Relaxed surfaces of Sr2MgLiSn2 (P21/c)

Miller indices refer to the conventional cell with roughly a = 9.8 Å, b = 8.8 Å, c = 8.2 Å, beta = 90.2°. A slab's termination, or an adsorbate's site, needn't be the most stable one. Unless it was free, the lattice is the bulk crystal's, which may come from another functional.

A (011) slab with H added as an adsorbate (1 H, 8 Li, 8 Mg, 16 Sn and 16 Sr atoms), relaxed in RPBE with the first 24 atoms held:
49
Lattice="10.0609 0 0 0.0158 12.0923 0 0 0 25.2496" pbc="T T F"
Sn 1.241 8.778 6.519
Sr 3.806 11.176 6.544
Sr 8.731 11.234 6.475
Sr 1.256 5.377 6.678
Sr 6.246 5.26 6.771
Sn 6.214 8.752 6.817
Li 3.721 2.754 7.231
Mg 8.799 2.751 7.212
Sn 6.248 1.469 7.487
Sn 1.252 1.377 7.57
Li 3.699 7.806 7.744
Mg 8.833 7.968 7.852
Mg 1.205 10.682 8.854
Sn 3.758 5.067 9.017
Sn 8.797 5.136 9.021
Li 6.354 10.817 8.952
Mg 1.245 3.615 9.723
Li 6.29 3.666 9.773
Sr 3.855 1.272 10.114
Sn 3.83 9.889 10.076
Sr 8.707 1.202 10.231
Sr 1.327 7.376 10.226
Sr 6.237 7.388 10.234
Sn 8.787 9.862 10.325
Sn 1.29 2.208 12.413
Sr 3.842 4.729 12.516
Sr 8.742 4.737 12.538
Sr 1.358 10.823 12.605
Sn 6.247 2.245 12.719
Sr 6.228 10.83 12.659
Li 3.793 8.41 13.01
Mg 8.808 8.446 13.049
Sn 1.283 6.962 13.557
Li 3.719 1.251 13.785
Sn 6.297 7.047 13.819
Mg 8.88 1.384 13.883
Mg 1.255 4.134 14.83
Li 6.378 4.392 15.11
Sn 3.823 10.634 15.23
Sn 8.824 10.717 15.178
Li 6.346 9.332 15.59
Mg 1.275 9.288 15.711
Sn 3.861 3.34 15.906
Sr 3.583 6.871 16.071
Sr 6.274 0.924 16.197
Sn 8.852 3.332 16.192
Sr 9.075 6.777 16.161
Sr 1.347 0.878 16.269
H 1.255 7.836 16.983

A (011) slab with H added as an adsorbate (1 H, 8 Li, 8 Mg, 16 Sn and 16 Sr atoms), relaxed in RPBE with the first 24 atoms held:
49
Lattice="10.0609 0 0 0.0158 12.0923 0 0 0 25.2496" pbc="T T F"
Sn 1.241 8.778 6.519
Sr 3.806 11.176 6.544
Sr 8.731 11.234 6.475
Sr 1.256 5.377 6.678
Sr 6.246 5.26 6.771
Sn 6.214 8.752 6.817
Li 3.721 2.754 7.231
Mg 8.799 2.751 7.212
Sn 6.248 1.469 7.487
Sn 1.252 1.377 7.57
Li 3.699 7.806 7.744
Mg 8.833 7.968 7.852
Mg 1.205 10.682 8.854
Sn 3.758 5.067 9.017
Sn 8.797 5.136 9.021
Li 6.354 10.817 8.952
Mg 1.245 3.615 9.723
Li 6.29 3.666 9.773
Sr 3.855 1.272 10.114
Sn 3.83 9.889 10.076
Sr 8.707 1.202 10.231
Sr 1.327 7.376 10.226
Sr 6.237 7.388 10.234
Sn 8.787 9.862 10.325
Sn 1.291 2.265 12.498
Sr 3.819 4.729 12.533
Sr 8.767 4.733 12.546
Sr 1.361 10.89 12.535
Sn 6.243 2.194 12.654
Sr 6.233 10.748 12.725
Li 3.764 8.409 13.005
Mg 8.854 8.442 13.037
Sn 6.302 7.024 13.553
Li 3.743 1.25 13.787
Sn 1.292 6.981 13.806
Mg 8.839 1.374 13.877
Li 6.351 4.259 14.904
Mg 1.236 4.25 15.012
Sn 3.819 10.648 15.239
Sn 8.817 10.708 15.177
Mg 1.281 9.328 15.584
Sn 3.858 3.342 15.915
Li 6.339 9.271 15.875
Sr 4.126 6.926 16.12
Sr 1.327 0.886 16.236
Sr 6.263 0.926 16.222
Sn 8.785 3.334 16.17
Sr 8.493 6.825 16.19
H 6.328 7.77 17.008

A (011) slab with H added as an adsorbate (1 H, 8 Li, 8 Mg, 16 Sn and 16 Sr atoms), relaxed in RPBE with the first 24 atoms held:
49
Lattice="10.0609 0 0 0.0158 12.0923 0 0 0 25.2496" pbc="T T F"
Sn 1.241 8.778 6.519
Sr 3.806 11.176 6.544
Sr 8.731 11.234 6.475
Sr 1.256 5.377 6.678
Sr 6.246 5.26 6.771
Sn 6.214 8.752 6.817
Li 3.721 2.754 7.231
Mg 8.799 2.751 7.212
Sn 6.248 1.469 7.487
Sn 1.252 1.377 7.57
Li 3.699 7.806 7.744
Mg 8.833 7.968 7.852
Mg 1.205 10.682 8.854
Sn 3.758 5.067 9.017
Sn 8.797 5.136 9.021
Li 6.354 10.817 8.952
Mg 1.245 3.615 9.723
Li 6.29 3.666 9.773
Sr 3.855 1.272 10.114
Sn 3.83 9.889 10.076
Sr 8.707 1.202 10.231
Sr 1.327 7.376 10.226
Sr 6.237 7.388 10.234
Sn 8.787 9.862 10.325
Sn 1.271 2.25 12.423
Sr 3.863 4.708 12.529
Sr 8.76 4.729 12.495
Sr 1.363 10.907 12.518
Sr 6.218 10.84 12.624
Sn 6.247 2.215 12.669
Li 3.793 8.435 12.997
Mg 8.829 8.498 13.03
Sn 1.268 6.957 13.737
Li 3.686 1.32 13.81
Sn 6.34 6.989 13.752
Mg 8.855 1.402 13.926
Mg 1.293 4.132 14.867
Li 6.345 4.255 15.072
Sn 3.808 10.641 15.231
Sn 8.809 10.722 15.217
Li 6.324 9.337 15.489
Mg 1.277 9.359 15.537
Sn 3.838 3.365 15.998
Sr 3.821 6.845 15.993
Sr 8.827 6.821 16.1
Sr 6.193 0.896 16.16
Sr 1.328 0.89 16.317
Sn 8.835 3.355 16.265
H 9.641 2.528 17.673

A (011) slab with S added as an adsorbate (8 Li, 8 Mg, 1 S, 16 Sn and 16 Sr atoms), relaxed in RPBE with the first 24 atoms held:
49
Lattice="10.0609 0 0 0.0158 12.0923 0 0 0 25.2496" pbc="T T F"
Sn 1.241 8.778 6.519
Sr 3.806 11.176 6.544
Sr 8.731 11.234 6.475
Sr 1.256 5.377 6.678
Sr 6.246 5.26 6.771
Sn 6.214 8.752 6.817
Li 3.721 2.754 7.231
Mg 8.799 2.751 7.212
Sn 6.248 1.469 7.487
Sn 1.252 1.377 7.57
Li 3.699 7.806 7.744
Mg 8.833 7.968 7.852
Mg 1.205 10.682 8.854
Sn 3.758 5.067 9.017
Sn 8.797 5.136 9.021
Li 6.354 10.817 8.952
Mg 1.245 3.615 9.723
Li 6.29 3.666 9.773
Sr 3.855 1.272 10.114
Sn 3.83 9.889 10.076
Sr 8.707 1.202 10.231
Sr 1.327 7.376 10.226
Sr 6.237 7.388 10.234
Sn 8.787 9.862 10.325
Sn 1.291 2.209 12.417
Sr 3.831 4.753 12.519
Sr 8.758 4.749 12.555
Sr 1.352 10.777 12.636
Sr 6.244 10.826 12.632
Sn 6.237 2.272 12.707
Li 3.804 8.393 13.064
Mg 8.805 8.41 13.097
Sn 1.299 6.984 13.592
Li 3.724 1.205 13.711
Mg 8.875 1.345 13.828
Sn 6.283 7.038 13.828
Mg 1.27 4.15 14.847
Li 6.393 4.379 15.107
Sn 8.84 10.729 15.12
Sn 3.837 10.674 15.153
Li 6.356 9.334 15.561
Sn 3.897 3.243 15.822
Mg 1.299 9.31 15.889
Sn 8.851 3.263 16.123
Sr 6.31 0.889 16.19
Sr 1.339 0.874 16.254
Sr 9.1 6.722 16.345
Sr 3.58 6.797 16.255
S 1.314 7.717 17.712

A (011) slab with S added as an adsorbate (8 Li, 8 Mg, 1 S, 16 Sn and 16 Sr atoms), relaxed in RPBE with the first 24 atoms held:
49
Lattice="10.0609 0 0 0.0158 12.0923 0 0 0 25.2496" pbc="T T F"
Sn 1.241 8.778 6.519
Sr 3.806 11.176 6.544
Sr 8.731 11.234 6.475
Sr 1.256 5.377 6.678
Sr 6.246 5.26 6.771
Sn 6.214 8.752 6.817
Li 3.721 2.754 7.231
Mg 8.799 2.751 7.212
Sn 6.248 1.469 7.487
Sn 1.252 1.377 7.57
Li 3.699 7.806 7.744
Mg 8.833 7.968 7.852
Mg 1.205 10.682 8.854
Sn 3.758 5.067 9.017
Sn 8.797 5.136 9.021
Li 6.354 10.817 8.952
Mg 1.245 3.615 9.723
Li 6.29 3.666 9.773
Sr 3.855 1.272 10.114
Sn 3.83 9.889 10.076
Sr 8.707 1.202 10.231
Sr 1.327 7.376 10.226
Sr 6.237 7.388 10.234
Sn 8.787 9.862 10.325
Sn 1.298 2.226 12.422
Sr 3.839 4.725 12.525
Sr 8.76 4.775 12.481
Sr 1.459 10.844 12.539
Sn 6.232 2.198 12.672
Sr 6.118 10.755 12.669
Li 3.778 8.366 12.96
Mg 8.84 8.426 12.956
Sn 1.279 6.964 13.746
Sn 6.342 7.045 13.746
Li 3.727 1.238 13.813
Mg 8.88 1.693 13.965
Sn 8.846 10.888 14.728
Mg 1.213 4.106 14.907
Li 6.452 4.244 14.99
Sn 3.824 10.519 15.32
Mg 1.138 9.3 15.656
Li 6.702 9.336 15.76
Sn 3.89 3.331 15.862
Sr 3.865 6.876 15.975
Sr 6.281 0.911 16.208
Sr 8.836 6.656 16.173
Sr 1.351 0.837 16.304
Sn 8.886 3.274 16.435
S 9.037 9.48 17.029

A (011) slab (8 Li, 8 Mg, 16 Sn and 16 Sr atoms), relaxed in RPBE with the first 24 atoms held:
48
Lattice="10.0609 0 0 0.0158 12.0923 0 0 0 25.2496" pbc="T T F"
Sn 1.241 8.778 6.519
Sr 3.806 11.176 6.544
Sr 8.731 11.234 6.475
Sr 1.256 5.377 6.678
Sr 6.246 5.26 6.771
Sn 6.214 8.752 6.817
Li 3.721 2.754 7.231
Mg 8.799 2.751 7.212
Sn 6.248 1.469 7.487
Sn 1.252 1.377 7.57
Li 3.699 7.806 7.744
Mg 8.833 7.968 7.852
Mg 1.205 10.682 8.854
Sn 3.758 5.067 9.017
Sn 8.797 5.136 9.021
Li 6.354 10.817 8.952
Mg 1.245 3.615 9.723
Li 6.29 3.666 9.773
Sr 3.855 1.272 10.114
Sn 3.83 9.889 10.076
Sr 8.707 1.202 10.231
Sr 1.327 7.376 10.226
Sr 6.237 7.388 10.234
Sn 8.787 9.862 10.325
Sn 1.287 2.239 12.429
Sr 3.834 4.714 12.521
Sr 8.755 4.728 12.528
Sr 1.365 10.9 12.522
Sr 6.225 10.835 12.638
Sn 6.242 2.22 12.687
Li 3.783 8.436 12.983
Mg 8.832 8.487 13.035
Sn 1.28 6.966 13.735
Sn 6.319 7.036 13.741
Li 3.721 1.289 13.808
Mg 8.867 1.431 13.908
Mg 1.243 4.13 14.899
Li 6.386 4.288 15.003
Sn 8.826 10.728 15.186
Sn 3.829 10.634 15.268
Mg 1.278 9.343 15.546
Li 6.357 9.356 15.529
Sn 3.864 3.349 15.929
Sr 3.832 6.84 15.99
Sr 8.818 6.727 16.086
Sr 6.272 0.922 16.219
Sr 1.344 0.86 16.286
Sn 8.841 3.329 16.253
